Relaxed structures from a DFT study of an O vacancy near the interface of amorphous HfO2 on amorphous InGaZn4O7

They can include metastable forms and reference structures, such as a clean host or a free molecule. Learned potentials proposed many of the starting structures, and made any amorphous part.

A periodic cell (Ga22Hf80In22O313Zn88, charge +1, net moment 1 μB), relaxed in HSE06:
525
Lattice="11 11 0 -11 11 0 0 0 26.5684" pbc="T T T"
O -6.622 8.626 0.098
O 4.4 8.623 0.08
O 2.952 6.481 0.632
O -0.053 7.117 0.555
O 2.938 17.489 0.624
O -0.054 18.137 0.55
In 1.436 13.559 0.836
In 1.485 2.513 0.857
O -4.263 8.997 0.93
O 6.777 8.985 0.88
O -1.3 9.507 0.893
O -1.281 20.521 0.894
Zn 0.131 10.814 1.031
Zn -3.703 7.131 1.101
Zn -3.656 18.124 1.101
Zn 0.165 21.807 1.064
O -4.872 5.565 1.302
Zn 2.848 8.392 1.345
O -4.83 16.572 1.305
Zn -8.163 8.392 1.355
O 1.853 9.989 1.413
Zn -5.165 12.841 1.427
Zn 5.852 12.821 1.428
O 1.31 4.481 1.46
In 7.974 10.533 1.534
O -5.874 11.025 1.487
O 5.139 10.999 1.473
O 1.285 15.517 1.471
O -9.159 9.967 1.573
In -3.028 10.541 1.552
Zn 4.398 5.995 1.944
Zn 4.371 17.016 1.943
O -0.182 1.643 2.003
O -0.186 12.615 2.002
Zn 3.296 11.091 2.126
Zn -0.843 7.928 2.182
Zn -7.69 11.059 2.224
O 7.768 12.469 2.219
Zn -0.808 18.966 2.201
O -3.255 12.479 2.279
Zn 5.527 9.201 2.435
Zn -5.491 9.229 2.523
O 2.579 12.883 2.461
O -5.733 14.322 2.528
O -2.163 4.187 2.614
O -8.453 12.833 2.554
O 5.34 14.257 2.604
Ga -1.77 2.43 2.668
Zn -4.146 4.405 2.699
Ga -1.751 13.389 2.748
O -2.158 15.152 2.692
Zn -4.147 15.377 2.705
O -2.591 7.245 2.778
O -6.781 7.83 2.806
O 4.235 7.848 2.787
O -2.563 18.306 2.789
Zn 1.461 5.231 3.195
Zn 1.455 16.235 3.215
O -3.875 9.992 3.543
O 7.013 10.001 3.54
O 3.428 5.486 3.636
Zn 0.851 1.95 3.726
O 0.081 6.523 3.673
Zn 0.933 12.864 3.698
In 3.675 14.23 3.74
O 3.428 16.484 3.652
O 0.139 17.605 3.672
In -7.325 14.213 3.77
O -0.749 9.177 3.938
O -6.822 10.415 3.963
O 3.943 10.579 3.985
O -0.689 20.269 3.956
In -1.988 5.701 4.112
In -2.003 16.75 4.106
O 1.663 3.599 4.41
Zn -2.8 8.627 4.361
Zn 8.151 8.718 4.44
Zn 5.73 11.224 4.414
Zn -5.099 11.288 4.362
O 1.668 14.553 4.409
O -1.203 1.967 4.457
Ga 3.668 7.172 4.467
O -1.107 12.886 4.483
Ga 3.708 18.167 4.501
O -3.931 4.859 4.627
O 2.174 8.362 4.616
O -3.967 15.911 4.614
Zn -0.913 10.949 4.717
Zn 9.939 11.039 4.658
Ga 0.383 7.952 4.801
Ga 0.449 19.037 4.802
O 2.266 19.446 4.818
O -5.942 13.086 4.98
O 1.246 11.349 5.1
O 4.936 13.082 5.054
Ga 2.695 10.069 5.166
Ga -7.929 10.053 5.336
Zn -4.668 14.402 5.504
Zn 6.295 14.363 5.49
O -2.771 7.202 5.669
O -5.93 7.429 5.685
O 4.989 7.436 5.693
O -2.801 18.208 5.658
O -1.046 15.948 5.828
Zn 0.958 4.664 5.933
O -1.029 4.963 5.863
O -8.35 11.806 5.921
Zn 0.946 15.636 5.905
O 8.679 10.401 5.976
Zn -1.532 3.093 6.12
Zn -4.504 6.131 6.075
Zn -1.51 14.052 6.075
Zn -4.55 17.178 6.061
O -2.069 10.512 6.189
O -4.964 10.861 6.346
Ga 0.963 1.29 6.384
O 2.196 6.032 6.449
O 5.946 10.887 6.419
O 2.205 16.969 6.427
O 0.007 7.945 6.591
Zn -6.478 12.216 6.647
O -0.033 18.902 6.563
Ga 1.15 12.359 6.666
Zn 5.259 9.03 6.776
Zn 4.604 12.312 6.798
O 7.699 13.442 6.763
O -3.293 13.461 6.785
O 0.398 2.941 6.925
Zn -5.496 8.945 6.854
O 3.279 9.651 6.883
O 0.361 13.97 6.937
O -5.698 15.527 6.897
O 5.331 15.537 6.897
Ga -3.348 11.547 6.967
Ga 7.612 11.537 6.979
O -7.388 9.628 7.063
Zn -1.069 20.502 7.189
In -1.583 6.577 7.324
In -1.624 17.517 7.292
O -0.075 0.199 7.447
Zn -0.852 9.575 7.406
Zn 3.649 5.313 7.491
O 2.796 12.225 7.483
Zn 3.676 16.298 7.499
Zn 1.806 7.522 7.691
Zn 1.755 18.383 7.687
O 0.204 11.233 7.772
O -3.384 5.539 8.007
O -3.423 16.511 8.006
O 6.241 8.359 8.354
O -5.93 12.937 8.381
In -4.505 14.636 8.415
In 6.553 14.69 8.427
O -4.686 8.332 8.497
Ga 2.576 10.467 8.486
O 5.236 13.045 8.503
Ga -8.281 10.187 8.574
O -1.78 19.364 8.646
Zn 0.641 3.889 8.689
O -0.314 5.586 8.707
O 7.96 11.254 8.741
Zn 0.61 14.907 8.715
O -0.306 16.64 8.724
O -1.639 8.399 8.79
O -3.386 11.268 8.771
O 3.481 17.858 8.835
O 1.424 19.939 8.824
O 2.591 4.154 8.925
O 3.461 6.883 8.902
O 1.443 9.039 8.887
O -8.902 11.9 8.882
O 2.556 15.154 8.981
Ga 0.232 0.888 9.148
Zn -7.675 13.413 9.239
Zn 3.251 13.371 9.214
Zn 4.557 8.367 9.491
Zn -5.292 11.483 9.536
Ga 0.215 11.937 9.478
O 4.095 10.251 9.642
In -4.295 17.456 9.62
O -0.232 2.52 9.744
In -4.224 6.481 9.656
Zn -6.406 8.236 9.735
In 7.535 9.401 9.749
O -6.84 10.184 9.787
O -0.346 13.611 9.815
In -3.301 9.355 9.89
Zn 5.455 11.73 9.865
O 2.001 11.771 9.909
O -5.676 15.86 10.03
O 5.358 15.945 10.075
In -0.272 19.847 10.08
In -0.093 8.935 10.333
O 10.436 10.841 10.377
O -0.939 10.89 10.388
Zn 8.173 12.374 10.384
O -3.683 14.102 10.384
O 7.347 14.157 10.4
In 3.286 5.508 10.477
Ga -0.702 5.899 10.45
Zn -2.776 12.343 10.468
In 3.309 16.54 10.473
Ga -0.738 16.913 10.471
O -2.531 6.113 10.891
O 6.013 7.976 10.855
O -2.584 17.11 10.875
O -4.769 8.013 10.991
O 6.791 11.03 11.027
O -6.989 13.038 11.039
O 4.12 13.078 11.012
O 0.534 7.099 11.059
O -4.151 11.018 11.11
O 0.421 18.203 11.08
O 8.846 8.946 11.384
Zn -5.451 14.335 11.379
Zn 5.569 14.413 11.384
O -2.017 8.885 11.546
Zn -2.544 4.259 11.626
O -7.272 7.326 11.643
In 3.232 10.92 11.578
Zn -2.584 15.258 11.617
Zn -0.208 2.548 11.684
O -0.548 4.499 11.663
In -7.433 10.978 11.702
O -0.543 15.568 11.713
Zn -0.237 13.636 11.777
O 1.513 9.761 11.96
O -9.228 10.016 11.977
O 2.312 4.591 12.094
O 3.701 6.892 12.106
Zn 9.56 10.629 12.145
Zn 1.993 19.114 12.07
Zn 2.025 7.914 12.182
O 9.067 12.563 12.202
O 2.418 15.671 12.162
Zn -1.517 10.642 12.286
O -1.917 12.612 12.316
Zn 2.772 13.656 12.408
Zn -8.256 13.674 12.453
Zn -2.685 18.445 12.514
Zn -2.714 7.386 12.552
Ga 5.151 7.938 12.6
O 4.693 9.726 12.584
Ga -5.822 7.971 12.657
O -6.135 9.787 12.79
Zn 6.369 10.768 12.913
O 1.013 1.875 12.986
Zn -4.477 10.808 13.012
O 1.027 12.839 12.961
Zn 0.539 5.411 13.064
Zn 0.59 16.488 13.078
O -5.839 15.004 13.17
O 5.143 14.992 13.209
O 6.567 7.035 13.399
O 3.72 11.933 13.425
O -2.808 4.064 13.536
O -4.455 6.98 13.453
O -7.239 12.011 13.526
O -2.799 15.118 13.541
Zn 3.486 5.122 13.636
Zn 1.041 10.85 13.743
Zn -9.895 10.895 13.699
O 1.475 18.176 13.689
O 1.377 7.084 13.793
O -4.404 12.636 13.842
O 6.541 12.595 13.763
Ga 8.278 13.235 13.805
Zn 3.479 15.956 13.818
O -1.428 17.687 13.842
O -0.757 20.966 13.816
O -1.459 6.634 13.887
O -0.782 9.965 13.927
Ga -2.683 13.302 13.909
Zn -4.479 5.051 13.99
Zn -4.489 16.104 13.95
O 7.187 9.586 14.247
O -3.755 9.548 14.313
Zn -0.211 19.128 14.294
O 2.977 3.233 14.439
Zn -0.268 8.089 14.358
O 2.927 14.123 14.431
O -0.062 4.264 14.643
Zn 4.093 10.241 14.609
O -0.057 15.298 14.619
O -6.474 8.089 14.68
O 4.536 8.184 14.708
Zn -6.867 10.282 14.702
Hf 4.812 13.197 14.689
Hf -6.147 13.274 14.713
O -8.754 9.745 14.928
O 2.209 9.705 14.885
Hf 1.156 2.705 14.994
Hf 1.082 13.666 14.999
O 9.299 12.493 15.133
O -1.611 12.574 15.21
Hf 8.772 10.323 15.328
Hf -1.711 16.291 15.331
Hf -1.707 5.241 15.367
Hf 2.578 7.703 15.419
Hf -2.221 10.296 15.434
Hf 2.586 18.707 15.405
O 3.125 5.761 15.456
Hf -4.455 7.81 15.546
Hf 6.524 7.85 15.519
O 3.039 16.731 15.516
O -3.715 5.861 15.63
O 1 11.822 15.596
O -10.008 11.865 15.591
O -3.723 16.905 15.597
O -6.195 11.71 16.041
O 4.784 11.652 16.003
O 5.064 14.743 16.042
O -5.876 14.801 16.055
O 0.65 18.904 16.109
O -2.513 19.349 16.087
O -2.799 3.731 16.215
O 0.661 7.928 16.168
O -2.498 8.319 16.153
O -2.786 14.781 16.221
O 7.563 11.422 16.542
O -3.425 11.479 16.55
O -0.712 20.983 16.565
O -0.718 9.972 16.671
O 1.829 3.32 16.824
O 1.789 14.288 16.807
Hf -9.667 10.282 16.863
Hf 1.34 10.256 16.887
O -5.585 6.569 17.02
O 5.408 6.569 17.018
O -5.136 9.112 16.967
O 5.887 9.094 17.004
Hf 3.39 4.633 17.137
O -1.158 6.004 17.139
O -1.175 17.032 17.12
O -8.086 8.737 17.187
O 2.923 8.761 17.178
Hf 8.738 13.044 17.2
Hf -2.246 13.098 17.235
Hf 3.355 15.591 17.19
Hf -4.401 4.681 17.373
Hf -4.392 15.728 17.376
Hf -0.893 19.042 17.434
Hf -0.852 8.002 17.516
Hf -5.122 11.071 17.678
Hf 5.868 11.053 17.67
O -0.758 3.485 18.047
O -9.048 11.704 18.075
O 1.953 11.694 18.085
O -0.749 14.512 18.07
Hf -6.504 7.916 18.181
Hf 4.488 7.918 18.184
O -0.845 1.005 18.277
O 2.983 6.227 18.32
O -0.839 12.031 18.3
O 7.244 13.813 18.304
O -3.747 13.87 18.327
O 3.008 17.214 18.359
Hf 0.904 2.301 18.513
Hf 0.903 13.288 18.524
O 4.894 15.237 18.508
O -6.108 15.264 18.503
O 0.347 20.374 18.615
O -3.317 5.757 18.719
O 0.382 9.376 18.662
O -3.305 16.825 18.747
O -2.224 8.66 18.936
O -2.232 19.652 18.902
O -6.245 9.873 18.958
O 4.736 9.871 18.961
O -3.499 11.281 19.017
O 7.489 11.258 19.012
O 2.318 3.798 19.213
Hf -1.452 5.074 19.182
O -5.902 12.485 19.204
O 5.091 12.473 19.211
O 2.335 14.795 19.182
Hf -1.433 16.106 19.193
O 0.288 6.847 19.316
O 0.315 17.841 19.336
Hf -1.634 10.606 19.578
Hf 9.357 10.592 19.564
O -5.344 7.434 19.839
O 5.637 7.414 19.829
Hf 1.842 5.672 20.08
Hf -6.816 14.224 20.087
Hf 4.19 14.209 20.105
Hf 1.854 16.667 20.097
Hf -3.325 7.708 20.322
Hf 7.668 7.67 20.274
Hf -3.794 12.986 20.32
Hf 7.204 12.966 20.306
O -2.353 3.605 20.358
Hf 1.079 8.77 20.402
O -2.348 14.635 20.38
Hf 1.068 19.752 20.357
O 0.621 1.988 20.512
Hf -6.645 10.964 20.545
O 0.633 12.994 20.525
O 2.753 7.561 20.622
O -8.602 10.292 20.558
O 2.399 10.305 20.593
Hf 4.356 10.958 20.555
O 2.75 18.555 20.646
O -0.062 4.664 20.726
O -0.051 15.662 20.734
O -2.016 12.125 20.842
O 8.979 12.104 20.838
O -2.028 6.384 20.923
O -2.005 17.396 20.923
O -0.122 21.322 21.035
O -0.124 10.339 21.06
O -5.107 14.41 21.103
O 5.903 14.399 21.103
O 3.563 4.988 21.181
O -7.677 12.653 21.166
O 3.335 12.653 21.188
O 3.555 15.953 21.201
O -2.644 9.517 21.291
O 8.356 9.498 21.272
O -4.847 11.518 21.425
O 6.159 11.505 21.423
Hf -1 2.721 21.569
Hf -0.99 13.736 21.572
Hf -6.303 7.391 21.671
Hf 4.694 7.375 21.664
Hf -9.426 11.7 21.823
O -6.288 9.447 21.888
O 4.722 9.429 21.883
Hf 1.578 11.715 21.853
O -0.055 7.977 22.072
O 6.72 7.964 22.14
O -0.04 18.972 22.059
O -4.288 7.998 22.172
O 1.396 5.939 22.304
O 1.401 16.927 22.318
Hf -0.78 5.882 22.452
Hf -0.781 16.89 22.461
O -5.249 5.887 22.626
O 5.733 5.879 22.643
Hf 6.612 10.017 22.689
Hf -4.417 10.052 22.727
O -3.153 13.531 22.658
O 7.859 13.537 22.653
Hf -1.108 20.853 22.839
O -0.158 1.15 22.934
Hf -1.111 9.867 22.862
O -0.168 12.151 22.947
O 1.739 3.269 22.979
O -9.394 9.723 22.999
O 1.601 9.719 23.022
O 1.721 14.232 22.951
Hf -4.461 15.068 22.962
Hf 6.539 15.071 22.961
Hf 2.959 4.69 23.132
Hf 2.935 15.658 23.144
O -0.701 3.936 23.188
O -0.703 14.942 23.201
O -2.722 5.493 23.438
O 3.556 7.275 23.351
O -2.725 16.491 23.422
O 3.569 18.297 23.356
Hf 1.525 7.7 23.469
O 8.287 10.881 23.53
Hf 1.537 18.702 23.453
O -2.719 10.89 23.553
O -6.382 14.484 23.619
O 4.617 14.486 23.622
O -2.163 8.276 23.795
O -8.652 11.998 23.767
O 2.347 11.988 23.793
O -2.159 19.268 23.777
Hf -3.886 7.085 24.096
Hf -3.884 18.077 24.087
O -5.276 11.595 24.222
O 5.724 11.607 24.223
Hf 0.54 2.471 24.485
O -0.047 6.721 24.484
O -4.949 8.895 24.501
O 6.07 8.895 24.469
Hf 0.531 13.464 24.489
O -0.041 17.727 24.482
Hf -3.248 12.511 24.643
Hf 7.759 12.502 24.621
O -0.232 20.684 24.74
O 2.449 5.68 24.849
O -0.232 9.683 24.765
Hf -6.95 12.887 24.836
Hf 4.054 12.888 24.848
O 2.448 16.696 24.841
Zn -1.865 4.133 24.881
O 7.173 14.571 24.949
Zn -1.863 15.139 24.891
Hf -9.174 10.439 24.978
Hf 1.831 10.432 25.019
O -3.818 14.583 24.953
O -1.458 2.1 25.091
O -1.465 13.104 25.104
O -5.405 6.121 25.236
O 5.601 6.123 25.241
O 2.14 8.407 25.281
O 2.136 19.422 25.272
Hf -7.089 7.167 25.444
Hf 3.909 7.155 25.448
O 2.394 2.896 25.603
Hf -1.155 8.1 25.65
O 2.39 13.921 25.582
Hf -1.152 19.109 25.642
O -0.015 4.107 25.731
O -7.349 11.026 25.73
O 3.664 11.031 25.739
O -0.013 15.106 25.746
O -2.826 7.024 25.919
O -2.808 18.007 25.903
Hf 5.564 10.195 26.02
O 0.811 11.904 26.049
O 0.823 0.88 26.061
Hf -5.453 10.195 26.057
Zn -5.087 15.414 26.249
Zn 5.902 15.409 26.24
O -3.712 11.379 26.29
O 7.298 11.368 26.266
O -5.889 13.615 26.343
Hf 1.082 5.643 26.389
O 5.094 13.62 26.37
Hf 1.078 16.665 26.385
